Relaxed structures from a DFT study of CF adsorbed on amorphous HfO2 with 6.7 OH per nm²

They can include metastable forms and reference structures, such as a clean host or a free molecule. Learned potentials proposed many of the starting structures, and made any amorphous part.

A slab (CFH14Hf28O63, net moment 1 μB), relaxed in r2SCAN+rVV10 with the first 49 atoms held:
107
Lattice="11.0452 0 0 -0.3012 10.8186 0 0 0 30" pbc="T T F"
H 3.936 6.808 5
O 4.146 7.473 5.655
H 0.503 1.544 6.021
H 2.618 3.776 6.006
O 1.034 0.885 6.479
O 1.971 3.436 6.627
H 6.892 8.544 6.691
O 1.544 9.102 6.869
O 9.528 8.735 7.066
Hf 3.057 7.979 7.209
H 4.377 10.627 7.22
O 2.018 6.307 7.3
O 4.565 9.685 7.311
O 6.901 8.257 7.61
Hf -0.088 9.996 7.559
O 10.165 4.413 7.75
Hf 2.333 1.742 7.914
O 4.261 1.958 7.916
Hf 1.026 4.792 7.981
H 6.879 6.044 7.958
O 9.872 0.572 8.287
O 6.962 5.309 8.578
O 7.571 2.533 8.751
Hf 8.725 8.243 8.782
O 1.72 0.124 8.932
Hf 5.617 9.168 9.042
O 1.548 3.061 9.13
Hf 8.717 4.309 9.109
O 3.958 7.954 9.117
Hf 5.618 2.347 9.356
O 9.403 6.454 9.389
O 10.53 9.066 9.431
O 5.564 0.263 9.567
Hf 8.797 1.012 9.78
O 7.66 9.826 9.836
O 0.983 5.385 9.872
O 5.046 4.194 9.951
O 6.887 7.56 9.973
O 9.74 2.813 10.215
Hf 6.206 5.764 10.69
O 1.466 8.172 10.661
Hf 0.733 10.249 10.7
Hf -0.152 6.857 10.828
Hf 0.517 3.438 10.92
O 7.726 4.499 10.956
O 4.279 2.079 11.061
O 6.846 1.814 11.203
Hf 3.387 7.977 11.179
O 5.192 9.052 11.168
O 10.009 0.139 11.248
O 1.004 1.475 11.344
O 4.169 6.115 11.331
O 2.835 10.205 11.532
Hf 5.151 0.305 11.616
O 10.303 5.041 11.597
O 9.352 8.083 11.735
Hf 7.334 8.705 11.732
Hf 4.032 3.993 11.753
O 2.095 3.901 12.162
O 6.69 6.885 12.456
O 6.679 10.48 12.48
Hf 7.506 3.131 12.6
O 5.774 4.242 12.596
O 0.497 9.858 12.815
O 0.35 6.918 12.932
Hf 10.82 1.048 12.994
O 8.889 1.709 13.18
O -0.061 3.148 13.218
O 2.933 8.148 13.227
O 4.495 0.316 13.522
Hf 10.203 5.16 13.584
Hf 10.006 8.575 13.682
O 8.265 4.66 13.81
O 7.892 8.773 13.805
Hf 2.36 10.253 13.779
H 5.762 4.799 13.934
Hf 7.915 0.165 14.123
O 1.612 1.272 14.06
O 6.66 1.943 14.138
O 3.159 5.26 14.058
Hf 1.861 3.374 14.168
O 3.922 2.948 14.324
Hf 7.335 6.656 14.36
Hf 1.935 6.819 14.391
O 9.607 10.516 14.374
O 9.342 6.811 14.535
O 0.716 5.048 14.816
O 5.843 5.261 14.846
Hf 5.005 1.46 15.126
O 0.353 8.171 15.305
C 1.369 9.015 15.468
O 3.581 0.053 15.727
O 6.282 10.771 15.717
Hf 4.154 4.73 15.863
O 6.563 7.656 15.904
H 6.146 9.852 16.009
O 2.909 6.474 16.218
O 2.341 3.614 16.263
H 5.994 7.179 16.528
H 2.779 10.688 16.527
O 5.065 2.897 16.668
H 1.658 4.163 16.665
F 1.591 9.174 16.837
H 3.053 6.998 17.01
O 4.933 5.615 17.503
H 5.427 2.898 17.554
H 5.698 5.302 17.988

A slab (CFH14Hf28O63, net moment 1 μB), relaxed in r2SCAN+rVV10 with the first 49 atoms held:
107
Lattice="11.0452 0 0 -0.3012 10.8186 0 0 0 30" pbc="T T F"
H 3.936 6.808 5
O 4.146 7.473 5.655
H 0.503 1.544 6.021
H 2.618 3.776 6.006
O 1.034 0.885 6.479
O 1.971 3.436 6.627
H 6.892 8.544 6.691
O 1.544 9.102 6.869
O 9.528 8.735 7.066
Hf 3.057 7.979 7.209
H 4.377 10.627 7.22
O 2.018 6.307 7.3
O 4.565 9.685 7.311
O 6.901 8.257 7.61
Hf -0.088 9.996 7.559
O 10.165 4.413 7.75
Hf 2.333 1.742 7.914
O 4.261 1.958 7.916
Hf 1.026 4.792 7.981
H 6.879 6.044 7.958
O 9.872 0.572 8.287
O 6.962 5.309 8.578
O 7.571 2.533 8.751
Hf 8.725 8.243 8.782
O 1.72 0.124 8.932
Hf 5.617 9.168 9.042
O 1.548 3.061 9.13
Hf 8.717 4.309 9.109
O 3.958 7.954 9.117
Hf 5.618 2.347 9.356
O 9.403 6.454 9.389
O 10.53 9.066 9.431
O 5.564 0.263 9.567
Hf 8.797 1.012 9.78
O 7.66 9.826 9.836
O 0.983 5.385 9.872
O 5.046 4.194 9.951
O 6.887 7.56 9.973
O 9.74 2.813 10.215
Hf 6.206 5.764 10.69
O 1.466 8.172 10.661
Hf 0.733 10.249 10.7
Hf -0.152 6.857 10.828
Hf 0.517 3.438 10.92
O 7.726 4.499 10.956
O 4.279 2.079 11.061
O 6.846 1.814 11.203
Hf 3.387 7.977 11.179
O 5.192 9.052 11.168
O 9.963 0.155 11.249
O 0.982 1.472 11.322
O 4.17 6.116 11.349
O 2.802 10.19 11.538
Hf 5.171 0.314 11.63
O 10.333 5.058 11.633
Hf 7.366 8.692 11.731
Hf 4.034 4.007 11.774
O 9.388 8.075 11.758
O 2.101 3.847 12.155
O 6.724 6.864 12.465
O 6.709 10.461 12.454
Hf 7.484 3.122 12.624
O 5.769 4.22 12.643
O 0.448 9.861 12.716
Hf 10.789 1.056 12.971
O 0.397 6.917 13.009
O 8.869 1.736 13.221
O -0.048 3.133 13.224
O 2.937 8.113 13.232
O 4.466 0.12 13.517
Hf 10.269 5.161 13.619
Hf 10.075 8.589 13.709
Hf 2.284 10.131 13.717
O 8.311 4.689 13.786
O 7.941 8.746 13.797
O 1.595 1.182 14.027
H 5.814 4.81 14.012
O 3.341 4.989 14.01
Hf 7.918 0.136 14.112
O 6.592 1.829 14.123
Hf 1.914 3.249 14.169
Hf 2.123 6.592 14.342
O 9.603 10.528 14.342
O 3.927 2.689 14.432
Hf 7.398 6.649 14.355
O 9.425 6.838 14.633
O 0.827 4.964 14.797
O 5.94 5.221 14.938
O 0.723 9.107 15.077
Hf 5.001 1.173 15.17
C 1.335 8.103 15.718
O 6.289 10.55 15.665
O 3.151 10.571 15.683
O 6.475 7.737 15.786
Hf 4.291 4.402 15.893
H 6.231 9.58 15.852
O 3.293 6.266 16.112
O 2.361 3.483 16.264
H 5.775 7.29 16.272
H 2.591 10.488 16.461
O 5.142 2.545 16.705
H 1.715 4.052 16.695
H 3.083 6.749 16.915
F 1.533 8.432 17.049
H 5.481 2.768 17.577
O 4.943 4.846 17.735
H 4.889 5.655 18.241

A slab (CFH14Hf28O63, net moment 1 μB), relaxed in r2SCAN+rVV10 with the first 49 atoms held:
107
Lattice="11.0452 0 0 -0.3012 10.8186 0 0 0 30" pbc="T T F"
H 3.936 6.808 5
O 4.146 7.473 5.655
H 0.503 1.544 6.021
H 2.618 3.776 6.006
O 1.034 0.885 6.479
O 1.971 3.436 6.627
H 6.892 8.544 6.691
O 1.544 9.102 6.869
O 9.528 8.735 7.066
Hf 3.057 7.979 7.209
H 4.377 10.627 7.22
O 2.018 6.307 7.3
O 4.565 9.685 7.311
O 6.901 8.257 7.61
Hf -0.088 9.996 7.559
O 10.165 4.413 7.75
Hf 2.333 1.742 7.914
O 4.261 1.958 7.916
Hf 1.026 4.792 7.981
H 6.879 6.044 7.958
O 9.872 0.572 8.287
O 6.962 5.309 8.578
O 7.571 2.533 8.751
Hf 8.725 8.243 8.782
O 1.72 0.124 8.932
Hf 5.617 9.168 9.042
O 1.548 3.061 9.13
Hf 8.717 4.309 9.109
O 3.958 7.954 9.117
Hf 5.618 2.347 9.356
O 9.403 6.454 9.389
O 10.53 9.066 9.431
O 5.564 0.263 9.567
Hf 8.797 1.012 9.78
O 7.66 9.826 9.836
O 0.983 5.385 9.872
O 5.046 4.194 9.951
O 6.887 7.56 9.973
O 9.74 2.813 10.215
Hf 6.206 5.764 10.69
O 1.466 8.172 10.661
Hf 0.733 10.249 10.7
Hf -0.152 6.857 10.828
Hf 0.517 3.438 10.92
O 7.726 4.499 10.956
O 4.279 2.079 11.061
O 6.846 1.814 11.203
Hf 3.387 7.977 11.179
O 5.192 9.052 11.168
O 9.981 0.173 11.235
O 1.004 1.495 11.344
O 4.186 6.129 11.348
O 10.281 5.051 11.588
O 2.79 10.179 11.557
Hf 5.207 0.297 11.655
Hf 4.03 3.958 11.802
O 9.399 8.112 11.828
Hf 7.375 8.732 11.773
O 2.063 4.022 12.146
O 6.786 6.885 12.465
Hf 7.467 3.123 12.595
O 5.798 4.327 12.601
O 6.699 10.454 12.561
O 0.447 9.901 12.719
O 0.403 6.858 12.918
Hf 10.766 1.066 12.966
O -0.075 3.164 13.174
O 8.848 1.753 13.253
O 3 8.116 13.257
O 4.446 0.078 13.54
Hf 10.257 5.141 13.57
Hf 2.236 10.081 13.74
O 3.841 2.866 13.843
O 8.292 4.726 13.794
H 5.768 4.966 13.843
Hf 10.154 8.603 13.76
O 6.471 1.883 14.023
O 7.908 8.711 13.959
O 1.523 1.26 14.059
Hf 1.848 3.327 14.085
O 3.237 5.296 14.09
Hf 7.95 0.214 14.301
Hf 7.502 6.646 14.322
O 9.641 10.506 14.326
Hf 1.896 6.829 14.384
O 9.515 6.814 14.627
O 0.775 5.01 14.825
O 5.867 5.427 14.786
Hf 4.771 1.473 14.944
O 0.974 8.633 14.867
O 3.274 0.015 15.656
Hf 4.206 4.878 15.812
C 5.834 10.518 15.924
F 8.174 1.035 16.09
O 2.607 3.445 16.131
O 2.91 6.545 16.238
H 2.613 0.169 16.337
O 6.913 7.28 16.311
O 5.206 3.047 16.377
H 6.163 3.095 16.496
H 6.711 8.218 16.525
H 1.916 3.728 16.741
H 6.215 6.721 16.802
O 5.858 9.691 16.777
H 3.042 7.079 17.025
O 5.114 5.795 17.43
H 5.565 5.241 18.073
